Relaxed structures: MgSnP2O8

In MgSnP2O8, one Sn atom in 4 was replaced by Ga, Pb or Bi. All runs used one cell of 48 atoms, in which the atoms and the lattice relaxed.

Ga substituting for Sn in MgSnP2O8 (C2/m), 1 in 4, spin-polarized, relaxed in r2SCAN:
{"group": "C2/m", "cell": {"a": 12.966, "b": 10.486, "c": 10.141, "beta": 128.97}, "sites": [["Ga", "2a", 0, 0, 0], ["Mg", "4h", 0, 0.2529, 0.5], ["Mg", "4i", 0.2433, 0, 0.9979], ["O", "4i", 0.1445, 0, 0.238], ["O", "4i", 0.1505, 0.5, 0.2514], ["O", "4i", 0.1526, 0.5, 0.7517], ["O", "4i", 0.1534, 0, 0.7512], ["O", "8j", 0.094, 0.2497, 0.7487], ["O", "8j", 0.1008, 0.127, 0.9668], ["O", "8j", 0.1022, 0.2519, 0.2504], ["O", "8j", 0.1045, 0.3704, 0.9687], ["O", "8j", 0.144, 0.1212, 0.5315], ["O", "8j", 0.1488, 0.3793, 0.5369], ["P", "4i", 0.1989, 0, 0.6477], ["P", "4i", 0.2057, 0.5, 0.656], ["P", "8j", 0.0492, 0.2476, 0.8542], ["Sn", "2b", 0, 0.5, 0], ["Sn", "4f", 0.25, 0.25, 0.5]]}

Ga substituting for Sn in MgSnP2O8 (C2/m), 1 in 4, spin-polarized, relaxed in PBEsol:
{"group": "C2/m", "cell": {"a": 13.042, "b": 10.489, "c": 10.177, "beta": 129.08}, "sites": [["Ga", "2a", 0, 0, 0], ["Mg", "4h", 0, 0.2529, 0.5], ["Mg", "4i", 0.2437, 0, 0.9983], ["O", "4i", 0.1437, 0, 0.2386], ["O", "4i", 0.1497, 0.5, 0.2524], ["O", "4i", 0.1532, 0.5, 0.7519], ["O", "4i", 0.1543, 0, 0.7519], ["O", "8j", 0.0933, 0.2495, 0.7482], ["O", "8j", 0.1009, 0.1265, 0.9671], ["O", "8j", 0.1028, 0.2519, 0.2495], ["O", "8j", 0.1049, 0.3709, 0.9689], ["O", "8j", 0.1437, 0.1216, 0.5311], ["O", "8j", 0.1486, 0.3789, 0.5366], ["P", "4i", 0.1996, 0, 0.6482], ["P", "4i", 0.2065, 0.5, 0.6565], ["P", "8j", 0.0485, 0.2474, 0.8536], ["Sn", "2b", 0, 0.5, 0], ["Sn", "4f", 0.25, 0.25, 0.5]]}

Pb substituting for Sn in MgSnP2O8 (C2/m), 1 in 4, relaxed in r2SCAN:
{"group": "C2/m", "cell": {"a": 13.174, "b": 10.564, "c": 10.226, "beta": 129.04}, "sites": [["Mg", "4h", 0, 0.2494, 0.5], ["Mg", "4i", 0.2491, 0.5, 0.9999], ["O", "4i", 0.1479, 0.5, 0.2488], ["O", "4i", 0.1496, 0, 0.2624], ["O", "4i", 0.1607, 0, 0.756], ["O", "4i", 0.1665, 0.5, 0.7585], ["O", "8j", 0.0892, 0.254, 0.7407], ["O", "8j", 0.1, 0.2488, 0.2501], ["O", "8j", 0.1012, 0.3728, 0.963], ["O", "8j", 0.109, 0.1331, 0.965], ["O", "8j", 0.1467, 0.3791, 0.5318], ["O", "8j", 0.1492, 0.121, 0.5361], ["P", "4i", 0.2025, 0.5, 0.6473], ["P", "4i", 0.2032, 0, 0.6516], ["P", "8j", 0.0487, 0.2521, 0.8473], ["Pb", "2a", 0, 0, 0], ["Sn", "2b", 0, 0.5, 0], ["Sn", "4f", 0.25, 0.25, 0.5]]}

Pb substituting for Sn in MgSnP2O8 (C2/m), 1 in 4, relaxed in PBEsol:
{"group": "C2/m", "cell": {"a": 13.246, "b": 10.569, "c": 10.268, "beta": 129.13}, "sites": [["Mg", "4h", 0, 0.2494, 0.5], ["Mg", "4i", 0.2492, 0.5, 0], ["O", "4i", 0.1473, 0.5, 0.2496], ["O", "4i", 0.149, 0, 0.2636], ["O", "4i", 0.1613, 0, 0.7565], ["O", "4i", 0.1675, 0.5, 0.7592], ["O", "8j", 0.0887, 0.2543, 0.7403], ["O", "8j", 0.1007, 0.2489, 0.2493], ["O", "8j", 0.1015, 0.3732, 0.9633], ["O", "8j", 0.1092, 0.1326, 0.9649], ["O", "8j", 0.1463, 0.3787, 0.5315], ["O", "8j", 0.1489, 0.1214, 0.5359], ["P", "4i", 0.2033, 0.5, 0.6477], ["P", "4i", 0.204, 0, 0.6522], ["P", "8j", 0.0479, 0.2522, 0.8467], ["Pb", "2a", 0, 0, 0], ["Sn", "2b", 0, 0.5, 0], ["Sn", "4f", 0.25, 0.25, 0.5]]}

Bi substituting for Sn in MgSnP2O8 (C2/m), 1 in 4, spin-polarized, relaxed in r2SCAN:
{"group": "C2/m", "cell": {"a": 13.212, "b": 10.586, "c": 10.274, "beta": 129.03}, "sites": [["Bi", "2a", 0, 0, 0], ["Mg", "4h", 0, 0.2492, 0.5], ["Mg", "4i", 0.2482, 0.5, 0.9993], ["O", "4i", 0.1476, 0.5, 0.2476], ["O", "4i", 0.1515, 0, 0.2729], ["O", "4i", 0.1613, 0, 0.7565], ["O", "4i", 0.1725, 0.5, 0.7604], ["O", "8j", 0.089, 0.2572, 0.7386], ["O", "8j", 0.0989, 0.2482, 0.2506], ["O", "8j", 0.1004, 0.374, 0.961], ["O", "8j", 0.1125, 0.1357, 0.9632], ["O", "8j", 0.1452, 0.3788, 0.5293], ["O", "8j", 0.1503, 0.1211, 0.5379], ["P", "4i", 0.2026, 0.5, 0.6435], ["P", "4i", 0.2038, 0, 0.6526], ["P", "8j", 0.0495, 0.2537, 0.8457], ["Sn", "2b", 0, 0.5, 0], ["Sn", "4f", 0.25, 0.25, 0.5]]}

Bi substituting for Sn in MgSnP2O8 (C2/m), 1 in 4, spin-polarized, relaxed in PBEsol:
{"group": "C2/m", "cell": {"a": 13.281, "b": 10.59, "c": 10.312, "beta": 129.13}, "sites": [["Bi", "2a", 0, 0, 0], ["Mg", "4h", 0, 0.2492, 0.5], ["Mg", "4i", 0.248, 0.5, 0.9992], ["O", "4i", 0.147, 0.5, 0.2484], ["O", "4i", 0.1512, 0, 0.2738], ["O", "4i", 0.1619, 0, 0.757], ["O", "4i", 0.1729, 0.5, 0.7606], ["O", "8j", 0.0886, 0.2574, 0.7385], ["O", "8j", 0.0994, 0.2482, 0.2497], ["O", "8j", 0.1008, 0.3743, 0.9615], ["O", "8j", 0.1124, 0.1351, 0.963], ["O", "8j", 0.1446, 0.3784, 0.5287], ["O", "8j", 0.1499, 0.1215, 0.5377], ["P", "4i", 0.2032, 0.5, 0.6437], ["P", "4i", 0.2045, 0, 0.6531], ["P", "8j", 0.0488, 0.2536, 0.8454], ["Sn", "2b", 0, 0.5, 0], ["Sn", "4f", 0.25, 0.25, 0.5]]}

Bi substituting for Sn in MgSnP2O8 (C2/m), 1 in 4, spin-polarized, relaxed in r2SCAN+rVV10:
{"group": "C2/m", "cell": {"a": 13.1, "b": 10.576, "c": 10.214, "beta": 129.13}, "sites": [["Bi", "2a", 0, 0, 0], ["Mg", "4h", 0, 0.2491, 0.5], ["Mg", "4i", 0.2478, 0.5, 0.9989], ["O", "4i", 0.1481, 0.5, 0.2496], ["O", "4i", 0.1523, 0, 0.2746], ["O", "4i", 0.1587, 0, 0.7546], ["O", "4i", 0.1687, 0.5, 0.7572], ["O", "8j", 0.0917, 0.2565, 0.741], ["O", "8j", 0.0984, 0.2478, 0.2484], ["O", "8j", 0.1024, 0.374, 0.9636], ["O", "8j", 0.1149, 0.1356, 0.9668], ["O", "8j", 0.1427, 0.3787, 0.5261], ["O", "8j", 0.1481, 0.1212, 0.5353], ["P", "4i", 0.2003, 0.5, 0.6411], ["P", "4i", 0.2019, 0, 0.6506], ["P", "8j", 0.0513, 0.2534, 0.848], ["Sn", "2b", 0, 0.5, 0], ["Sn", "4f", 0.25, 0.25, 0.5]]}
